Relaxed surfaces of Sn3PAs3 (I213)

Miller indices refer to the conventional cell with roughly a = 11.5 Å. A slab's termination, or an adsorbate's site, needn't be the most stable one. Unless it was free, the lattice is the bulk crystal's, which may come from another functional.

A (100) slab (24 As, 8 P and 24 Sn atoms), relaxed in r2SCAN:
56
Lattice="11.5282 0 0 0 11.5282 0 0 0 25.8082" pbc="T T F"
Sn 3.457 7.988 7.122
Sn 8.097 3.585 7.178
As 7.131 1.345 8.288
As 4.914 4.912 8.304
As 6.717 6.649 8.316
As 1.274 7.081 8.348
As 4.382 10.197 8.295
As 10.739 10.7 8.383
P 0.86 0.863 8.482
P 10.175 4.389 8.457
Sn 5.693 8.579 9.939
Sn 8.769 0.128 9.959
Sn 11.397 2.746 9.974
Sn 5.863 2.967 9.952
Sn 8.644 5.705 10.008
Sn 2.966 5.85 9.963
Sn 0.13 8.762 10.031
Sn 2.725 11.389 9.978
As 4.458 1.264 11.437
As 1.267 4.457 11.441
P 10.21 7.153 11.427
As 7.069 10.259 11.45
As 7.046 4.517 11.745
As 4.512 7.048 11.733
As 10.268 1.243 11.813
P 1.332 10.201 11.751
Sn 2.878 2.876 12.779
Sn 8.655 8.632 12.788
Sn 8.642 2.888 13.029
Sn 2.891 8.66 13.02
As 4.504 4.521 13.995
As 1.282 1.247 14.063
P 7.096 7.092 14.057
As 10.276 10.244 14.076
As 7.031 1.307 14.367
As 10.223 4.501 14.371
As 1.305 7.033 14.358
P 4.446 10.139 14.381
Sn 2.88 0.059 15.8
Sn 5.633 3.018 15.835
Sn 3.005 5.636 15.849
Sn 8.489 5.903 15.83
Sn 5.894 8.53 15.777
Sn 8.73 11.442 15.845
Sn 0.099 2.798 15.856
Sn 11.457 8.713 15.869
P 6.624 4.901 17.327
P 4.411 1.375 17.352
As 4.975 6.592 17.425
As 10.678 0.852 17.504
As 1.367 4.419 17.52
As 10.146 7.095 17.513
As 7.038 10.212 17.461
As 0.953 10.643 17.492
Sn 2.333 2.179 18.63
Sn 9.221 9.304 18.686

A (100) slab (24 As, 8 P and 24 Sn atoms), relaxed in r2SCAN with the first 28 atoms held:
56
Lattice="11.5282 0 0 0 11.5282 0 0 0 24.5876" pbc="T T F"
Sn 2.834 0 10.022
Sn 8.64 0 10.022
Sn 0 2.882 9.974
Sn 5.764 2.882 10.028
Sn 2.888 5.764 10.022
Sn 8.694 5.764 10.022
Sn 5.764 8.646 10.016
Sn 0 8.646 10.07
P 10.235 7.057 11.611
P 1.293 10.235 11.611
As 4.512 1.221 11.67
As 10.308 1.234 11.652
As 1.221 4.53 11.652
As 7.016 4.544 11.67
As 4.53 7.016 11.684
As 6.998 10.276 11.684
Sn 2.882 2.888 12.904
Sn 8.646 2.876 12.904
Sn 8.646 8.598 12.904
Sn 2.882 8.694 12.904
As 1.252 1.221 14.138
As 10.276 4.544 14.138
As 1.234 7.016 14.125
As 10.294 10.276 14.125
As 6.985 1.234 14.156
As 4.544 4.53 14.156
P 7.057 7.057 14.197
P 4.471 10.235 14.197
Sn 3.512 2.141 7.305
Sn 8.016 3.623 7.305
Sn 3.551 7.933 7.277
Sn 7.977 9.359 7.277
As 7.076 1.318 8.333
As 4.453 4.446 8.333
As 7.091 7.06 8.336
As 4.437 10.232 8.336
P 1.349 1.342 8.448
P 10.179 4.423 8.448
As 1.282 7.064 8.381
As 10.246 10.229 8.381
Sn 0 2.882 15.813
Sn 5.764 2.882 15.83
Sn 2.881 5.773 15.81
Sn 8.594 5.773 15.799
Sn 0 8.646 15.82
Sn 5.764 8.646 15.755
Sn 2.934 11.519 15.799
Sn 8.647 11.519 15.81
P 4.89 0.877 17.308
P 6.638 4.887 17.308
As 10.657 0.872 17.434
As 0.871 4.892 17.434
As 4.973 6.585 17.398
As 10.607 6.654 17.432
As 0.921 10.639 17.432
As 6.555 10.708 17.398

A (411) slab (48 As, 16 P and 48 Sn atoms), relaxed in r2SCAN with the first 54 atoms held:
112
Lattice="16.3033 0 0 -8.1516 17.2922 0 0 0 27.8789" pbc="T T F"
As 2.328 2.312 11.415
As 5.833 2.316 11.431
As 13.963 2.33 11.403
P 10.399 2.352 11.367
As 4.066 12.747 11.627
As -4.088 12.778 11.605
As 0.009 13.317 11.829
As 8.164 13.307 11.792
Sn -2.038 8.648 11.901
Sn 10.155 8.614 11.895
Sn 2.072 8.678 11.918
Sn 6.114 8.662 11.861
Sn -0.004 1.926 12.587
Sn 8.186 1.889 12.574
P 9.98 6.195 12.726
As -1.758 6.183 12.798
As 1.748 6.196 12.788
As 6.416 6.19 12.767
As 8.174 16.608 12.973
P 0 16.664 13.056
P -4.076 17.059 13.195
As 4.054 17.154 13.166
Sn -2.042 12.485 13.264
Sn 2.038 12.473 13.311
Sn 6.118 12.493 13.267
Sn 10.19 12.487 13.271
Sn 4.08 5.76 13.943
Sn 12.193 5.796 13.956
As -2.318 10.002 14.148
P 2.247 10.038 14.084
As 5.811 10.015 14.12
As 10.479 9.997 14.132
As 4.066 3.14 14.344
As 12.215 3.172 14.322
As 0.009 3.711 14.546
As 8.164 3.7 14.509
Sn -2.038 16.348 14.578
Sn 2.004 16.299 14.612
Sn 6.114 16.334 14.618
Sn -6.08 16.364 14.635
Sn 0.034 9.575 15.292
Sn 8.147 9.611 15.304
P 1.828 13.88 15.443
As -6.403 13.882 15.506
As -1.736 13.876 15.485
As 6.394 13.868 15.515
As 8.174 7.001 15.691
P 0 7.057 15.773
As 4.054 7.547 15.884
P 12.227 7.452 15.912
Sn 2.038 2.866 16.028
Sn 6.118 2.886 15.984
Sn 10.19 2.88 15.988
Sn 14.261 2.878 15.981
Sn 0.916 3.548 7.025
P -0.04 1.222 7.676
As 8.167 2.473 7.824
As 3.898 2.704 7.771
P 12.284 3.008 7.855
Sn -3.012 7.523 8.525
Sn 1.564 7.935 8.731
As 8.156 4.75 8.754
As 4.076 4.965 8.816
As 4.114 16.644 8.86
Sn 5.988 1.367 9.033
Sn 14.032 1.391 8.974
Sn 10.488 1.473 9.006
As 0.128 5.396 8.965
As -2.84 16.043 8.995
Sn 2.082 1.14 9.126
As 12.207 5.011 9.077
P -5.224 16.006 9.07
Sn 7.179 11.505 9.918
P 3.983 9.028 10.349
As -4.093 9.2 10.303
P 8.132 9.133 10.386
As 0.057 9.469 10.411
Sn 6.133 4.738 10.541
Sn -1.912 4.797 10.603
Sn 2.134 4.786 10.603
Sn 10.049 4.715 10.66
As 7.385 15.519 10.914
Sn -4.061 15.413 11.282
Sn 4.612 15.402 11.261
P 1.221 0.456 16.614
As 15.144 0.418 16.746
As 5.84 0.403 16.82
As 10.431 0.388 16.84
Sn -4.063 13.601 16.787
Sn 4.019 13.935 16.931
As 3.763 11.228 17.099
As -4.173 10.995 17.181
Sn -2.101 6.61 17.315
Sn 2.035 6.619 17.346
Sn 6.129 6.647 17.333
Sn 10.217 6.698 17.347
As 8.159 11.234 17.364
As -0.057 10.888 17.602
P 1.242 4.249 18.1
Sn 5.859 10.277 18.118
Sn 8.135 0.863 18.199
As -1.14 4.224 18.188
As 6.927 4.185 18.229
As 9.428 4.212 18.218
Sn -0.189 8.491 18.867
Sn 10.225 10.614 19.091
Sn -2.41 10.713 19.161
Sn 2.24 10.704 19.257
P 10.864 8.052 19.375
As 5.382 8.094 19.493
As -3.136 7.835 19.557
As 2.896 7.944 19.566

A (111) slab (48 As, 16 P and 48 Sn atoms), relaxed in r2SCAN with the first 56 atoms held:
112
Lattice="16.3033 0 0 8.1516 14.119 0 0 0 25.4797" pbc="T T F"
As 4.088 2.335 10.468
As 12.237 2.373 10.468
As 8.13 9.411 10.468
P 16.303 9.413 10.567
As 8.139 2.011 10.926
As 10.492 6.043 10.926
P 14.056 6.004 10.91
As 5.824 6.065 10.926
As 18.621 6.07 10.941
As 12.249 9.076 10.941
P 20.379 9.171 10.91
P 14.475 13.063 10.91
As 18.039 13.092 10.941
As 16.294 2.024 10.962
As 9.909 13.115 10.962
As 22.707 13.099 10.962
Sn 16.269 7.079 11.628
Sn 18.341 10.55 11.628
Sn 14.3 10.609 11.628
Sn 12.223 0.003 11.652
Sn 2.042 3.532 11.652
Sn 6.114 3.535 11.66
Sn 10.185 3.527 11.66
Sn 14.265 3.569 11.684
Sn 8.156 7.057 11.66
Sn 10.19 10.584 11.652
Sn 22.383 10.57 11.684
Sn 12.262 14.099 11.684
As 12.24 7.041 13.796
As 20.389 7.079 13.796
As 16.281 14.117 13.796
P 0 0 13.895
P 14.475 3.651 14.237
P 22.207 10.71 14.237
P 12.227 13.877 14.237
As 6.403 3.686 14.289
As 9.909 3.703 14.289
As 18.039 3.679 14.269
As 8.142 6.73 14.289
As 16.291 6.718 14.254
As 18.643 10.749 14.254
As 10.47 10.777 14.269
As 13.976 10.771 14.254
As 20.401 13.783 14.269
Sn 2.038 1.137 14.956
Sn 6.08 1.157 15.012
Sn 10.19 1.172 14.98
Sn 14.3 1.196 14.956
Sn 4.071 4.709 14.98
Sn 12.262 4.687 15.012
Sn 10.194 8.239 14.98
Sn 14.265 8.241 14.987
Sn 18.337 8.234 14.987
Sn 6.114 8.276 15.012
Sn 8.117 11.786 14.956
Sn 16.308 11.763 14.987
As 2.113 1.053 7.176
As 14.305 1.312 7.204
As 16.7 4.856 7.212
As 12.055 11.499 7.162
As 7.923 11.71 7.174
As 20.122 11.804 7.192
P 8.246 4.658 7.308
As 14.357 8.253 7.298
As 16.125 11.61 7.29
P 5.943 0.992 7.371
P 12.479 4.675 7.369
P 6.102 8.339 7.391
As 4.138 2.278 7.936
As 12.248 2.47 7.929
As 8.076 9.35 7.94
Sn 8.223 2.146 8.22
Sn 6.058 5.83 8.231
Sn 10.306 5.962 8.234
As 16.389 9.33 8.19
Sn 18.985 6.189 8.259
Sn 11.969 9.02 8.283
Sn 20.148 9.262 8.327
Sn 10.096 12.779 8.342
Sn 18.087 13.196 8.266
Sn 16.463 2.473 8.35
Sn 14.546 5.839 8.395
Sn 14.022 12.759 8.414
Sn 22.188 12.963 8.357
As 20.356 11.533 17.273
As 12.21 12.011 17.334
As 16.117 4.621 17.413
As 2.27 1.323 17.538
P 5.934 1.316 17.493
P 12.239 4.494 17.495
P 8.297 4.633 17.486
P 6.342 8.338 17.533
As 10.47 1.435 17.617
As 13.945 1.449 17.582
As 4.104 4.22 17.634
As 9.901 8.378 17.603
As 14.556 8.389 17.607
As 18.116 8.4 17.616
As 8.155 11.442 17.595
As 16.223 11.463 17.634
Sn 22.411 13.005 17.697
Sn 6.209 5.847 17.78
Sn 12.229 9.521 17.797
Sn 18.292 12.997 17.754
Sn 18.295 5.822 17.873
Sn 10.337 5.853 18.64
Sn 8.029 2.286 18.651
Sn 16.345 2.251 18.697
Sn 14.076 5.898 18.691
Sn 10.118 13.032 18.725
Sn 14.281 13.135 18.706
Sn 20.471 9.207 18.774

A (310) slab (36 As, 12 P and 36 Sn atoms), relaxed in r2SCAN with the first 34 atoms held:
84
Lattice="11.5282 0 0 -5.7641 18.2276 0 0 0 27.2767" pbc="T T F"
As -1.234 4.408 11.541
P 4.471 4.463 11.603
Sn 0 0.046 11.806
Sn 0 18.222 11.789
As -1.221 13.785 12.047
As 4.512 13.797 12.065
As 6.985 7.536 12.565
As 1.252 7.557 12.558
Sn 2.882 2.749 12.656
Sn 8.646 2.719 12.748
Sn -2.888 11.848 12.702
Sn 2.834 11.848 12.702
As 1.252 16.139 12.846
As -4.544 16.16 12.839
As 4.512 9.898 13.339
As -1.221 9.911 13.357
Sn 5.764 5.422 13.598
Sn 0 5.474 13.615
P 10.235 1.005 13.801
As 4.53 1.061 13.863
P 1.293 12.947 14.431
As 6.998 13.028 14.415
Sn 2.882 8.2 14.531
Sn 8.646 8.204 14.519
Sn -2.876 17.316 14.525
Sn 2.93 17.316 14.525
As 1.234 3.377 14.635
P 7.057 3.458 14.618
As -1.234 15.344 15.187
P 4.471 15.4 15.249
Sn 5.764 10.931 15.434
Sn 0 10.982 15.451
As -1.252 6.506 15.711
As 4.544 6.494 15.692
P 6.14 10.275 7.333
Sn 3.811 14.043 7.546
P -2.044 12.445 8.224
As 4.372 11.492 8.282
Sn 5.826 8.003 8.495
As 8.462 7.598 8.599
As -3.703 14.024 8.693
As 1.474 14.631 8.764
Sn 2.449 9.625 8.956
Sn 8.22 10.28 8.963
Sn 9.349 1.481 9.387
As 4.533 17.216 9.666
Sn -0.056 12.774 9.926
Sn 5.892 12.722 10.136
As -2.093 18.013 10.098
P 4.202 8.239 10.373
Sn 2.689 6.116 10.546
P 1.992 1.339 10.683
As 7.092 1.992 10.697
Sn 2.895 15.513 10.838
Sn -2.899 15.495 10.887
P 1.294 10.858 10.951
Sn 9.027 6.742 11.128
As 6.897 10.571 11.211
As -0.567 8.649 11.256
As 1.159 0.215 16.021
As 4.773 2.176 16.247
Sn 3.09 4.344 16.233
Sn 2.799 13.569 16.354
Sn -2.908 13.781 16.414
Sn 8.238 4.785 16.584
As 7.358 9.162 16.596
As 1.484 18.145 16.587
As 2.076 9.627 16.723
As 9.769 2.547 16.961
Sn 5.831 16.381 17.184
As 3.837 11.234 17.254
Sn -0.098 16.165 17.4
Sn -1.636 9.722 17.54
P -1.026 12.467 17.564
Sn 2.997 0.769 17.833
P 6.903 14.322 18.152
Sn 0.276 3.222 18.29
As 0.762 13.774 18.282
As 1.94 5.125 18.395
Sn 8.707 0.772 18.72
As -1.508 17.264 19.316
As 5.431 17.593 19.577
As 1.165 1.288 19.774
Sn -3.743 15.829 20.134

A (310) slab (36 As, 12 P and 36 Sn atoms), relaxed in r2SCAN with the first 34 atoms held:
84
Lattice="11.5282 0 0 -5.7641 18.2276 0 0 0 27.2767" pbc="T T F"
As -1.234 4.408 11.541
P 4.471 4.463 11.603
Sn 0 0.046 11.806
Sn 0 18.222 11.789
As -1.221 13.785 12.047
As 4.512 13.797 12.065
As 6.985 7.536 12.565
As 1.252 7.557 12.558
Sn 2.882 2.749 12.656
Sn 8.646 2.719 12.748
Sn -2.888 11.848 12.702
Sn 2.834 11.848 12.702
As 1.252 16.139 12.846
As -4.544 16.16 12.839
As 4.512 9.898 13.339
As -1.221 9.911 13.357
Sn 5.764 5.422 13.598
Sn 0 5.474 13.615
P 10.235 1.005 13.801
As 4.53 1.061 13.863
P 1.293 12.947 14.431
As 6.998 13.028 14.415
Sn 2.882 8.2 14.531
Sn 8.646 8.204 14.519
Sn -2.876 17.316 14.525
Sn 2.93 17.316 14.525
As 1.234 3.377 14.635
P 7.057 3.458 14.618
As -1.234 15.344 15.187
P 4.471 15.4 15.249
Sn 5.764 10.931 15.434
Sn 0 10.982 15.451
As -1.252 6.506 15.711
As 4.544 6.494 15.692
P 6.138 10.266 7.329
Sn 3.82 14.034 7.55
P -2.051 12.435 8.234
As 4.379 11.485 8.286
Sn 5.809 7.948 8.437
As 8.471 7.599 8.601
As -3.705 14.023 8.691
As 1.474 14.623 8.762
Sn 2.465 9.615 8.968
Sn 8.204 10.267 8.961
Sn 9.354 1.473 9.395
As 4.536 17.209 9.668
Sn -0.059 12.768 9.926
Sn 5.895 12.722 10.137
As -2.094 18.013 10.1
P 4.227 8.247 10.377
Sn 2.703 6.133 10.543
P 1.992 1.339 10.684
As 7.093 1.991 10.698
Sn 2.891 15.508 10.834
Sn -2.9 15.491 10.884
P 1.298 10.857 10.951
Sn 9.022 6.742 11.121
As 6.896 10.57 11.217
As -0.573 8.646 11.264
As 1.172 0.224 16.03
As 4.795 2.175 16.234
Sn 3.097 4.342 16.226
Sn 2.799 13.566 16.353
Sn -2.912 13.783 16.411
Sn 8.236 4.786 16.583
As 7.366 9.169 16.6
As 1.484 18.142 16.591
As 2.071 9.627 16.725
As 9.763 2.543 16.95
Sn 5.832 16.39 17.184
As 3.837 11.233 17.256
Sn -0.101 16.163 17.401
Sn -1.635 9.727 17.554
P -1.031 12.467 17.559
Sn 3.011 0.775 17.842
P 6.905 14.33 18.152
Sn 0.27 3.218 18.281
As 0.756 13.77 18.282
As 1.938 5.117 18.388
Sn 8.706 0.777 18.718
As -1.5 17.263 19.325
As 5.434 17.598 19.582
As 1.164 1.294 19.776
Sn -3.743 15.835 20.131
